Relaxed crystal structures

La3Ni2O6 (I4/mmm), relaxed in PBE:
{"group": "I4/mmm", "cell": {"a": 3.97, "c": 19.579}, "sites": [["La", "2b", 0, 0, 0.5], ["La", "4e", 0, 0, 0.3158], ["Ni", "4e", 0, 0, 0.0803], ["O", "8g", 0, 0.5, 0.0837], ["O", "4d", 0, 0.5, 0.25]]}

La2CeNiO6 (P4/mmm), relaxed in PBE:
{"group": "P4/mmm", "cell": {"a": 3.938, "c": 9.146}, "sites": [["Ni", "1a", 0, 0, 0], ["O", "2f", 0, 0.5, 0], ["La", "2h", 0.5, 0.5, 0.2098], ["O", "4i", 0, 0.5, 0.3516], ["Ce", "1b", 0, 0, 0.5]]}

La2NiZrO6 (P21/c), relaxed in PBE:
{"group": "P2_1/n", "cell": {"a": 5.673, "b": 5.824, "c": 8.093, "beta": 89.43}, "sites": [["La", "4e", 0.987, 0.0496, 0.2483], ["Ni", "2c", 0, 0.5, 0], ["Zr", "2b", 0.5, 0, 0], ["O", "4e", 0.0993, 0.4669, 0.2506], ["O", "4e", 0.7013, 0.2939, 0.0539], ["O", "4e", 0.2033, 0.2015, 0.9499]]}

NiHf2O5 (I4/m), relaxed in PBE:
{"group": "I4/m", "cell": {"a": 8.076, "c": 5.304}, "sites": [["Ni", "4e", 0, 0, 0.2372], ["Hf", "8h", 0.193, 0.3927, 0], ["O", "4d", 0, 0.5, 0.25], ["O", "16i", 0.1013, 0.2057, 0.2601]]}

La2NiTiO6 (P21/m), relaxed in PBE:
{"group": "P2_1/m", "cell": {"a": 5.651, "b": 7.894, "c": 5.558, "beta": 90.4}, "sites": [["La", "2e", 0.0569, 0.25, 0.9904], ["La", "2e", 0.5353, 0.25, 0.5024], ["Ni", "2b", 0.5, 0, 0], ["Ti", "2c", 0, 0, 0.5], ["O", "2e", 0.4746, 0.25, 0.0847], ["O", "2e", 0.9824, 0.25, 0.4223], ["O", "4f", 0.2817, 0.0414, 0.6988], ["O", "4f", 0.1984, 0.9589, 0.2202]]}

NiSc2TiO6 (R3), relaxed in PBE:
{"group": "R3", "cell": {"a": 5.205, "c": 14.221}, "sites": [["Ni", "3a", 0, 0, 0.352], ["Ti", "3a", 0, 0, 0.1482], ["Sc", "3a", 0, 0, 0.6511], ["Sc", "3a", 0, 0, 0.8625], ["O", "9b", 0.2917, -0.0059, 0.2526], ["O", "9b", 0.6748, 0.9749, 0.7569]]}
